Computed properties of Ti2AgAl3 (R-3m)

The starting structure is a guess, made by putting other elements into a known structure and scaling its cell.

Method
Our DFT code relaxed the cell in r2SCAN, with our DFT code's soft PAW datasets, plane waves to 500 eV, Gaussian smearing of 0.1 eV. That geometry also served for PBEsol+SOC (VASP). A copy was also relaxed with the hybrid HSE06 (our DFT code) and PBEsol (our DFT code).

Computing times, on virtual CPUs of a shared AMD EPYC server
Method | k-points | One run
r2SCAN (our DFT code) | 10×10×10 | 76 s on 1 CPU
r2SCAN (VASP) | 10×10×10 | not given
PBEsol (our DFT code) | 10×10×10 | 54 s on 1 CPU
PBEsol+SOC (VASP) | 10×10×10 | not given
TM (VASP) | 10×10×10 | not given
TPSS (VASP) | 10×10×10 | not given
HSE06 (our DFT code) | 8×8×8 | 38 s on 8 CPUs
PBEsol+DMFT (w2dynamics) | 10×10×10 | not given
One run is the wall time to compute the 6-atom cell from scratch, at fixed geometry with those k-points, plus any analysis of its bands, orbitals and charges, which differs between methods. DMFT's k-points and times are for primitive cells, which can have fewer atoms, and one run covers its bands and all the iterations of its loop.

r2SCAN tends to overstate a metal's moments. HSE06 tends to make a metal's bands too wide and its moments too large, so a GGA is often nearer to measurement. The density of states is a broadened average over interpolated bands, and can be 20% or more from the value at the Fermi level itself. The spins were started parallel, and another order may lie lower.

Properties
Property | Method and value
Formation energy (eV/atom) | r2SCAN gives −0.329, HSE06 gives −0.309, PBEsol gives −0.289
Spin moment per atom (μB) | r2SCAN gives 0.31, HSE06 gives 0.34, PBEsol gives 0.10, PBEsol+SOC gives 0.14
Volume per atom (Å³) | r2SCAN gives 16.24, HSE06 gives 16.26, PBEsol gives 15.94
Bulk modulus (GPa) | HSE06 gives 119, PBEsol gives 122
Density of states at E_F (states/eV per atom) | r2SCAN gives 0.45, HSE06 gives 0.28, PBEsol gives 0.93, PBEsol+SOC gives 0.93
Shear modulus (GPa) | HSE06 gives 79, PBEsol gives 85

It has no band gap in r2SCAN, and the states at the Fermi level are mainly Ti d. It has none in HSE06 either. The force field EAM disagrees on the shear modulus, giving 27 GPa. The machine-learned potential SevenNet-0 disagrees on the shear modulus, giving 46 GPa. Dynamical mean-field theory (PBEsol+DMFT in w2dynamics; U = 3.7 eV and J = 0.57 eV on Ti d) describes the paramagnet at 600 K. Such results depend on U and J. The paramagnet is a Fermi liquid. It has a mass enhancement of 1.4 and no large unscreened d moment.

Stability
At 0 K, r2SCAN finds no imaginary vibration at the zone centre.

Structure
Trigonal, R-3m (No. 166, hexagonal axes), with a = 5.231 Å, c = 12.337 Å
Al 9d (0, 1/2, 1/2)
Ti 6c (0, 0, 0.3806)
Ag 3a (0, 0, 0)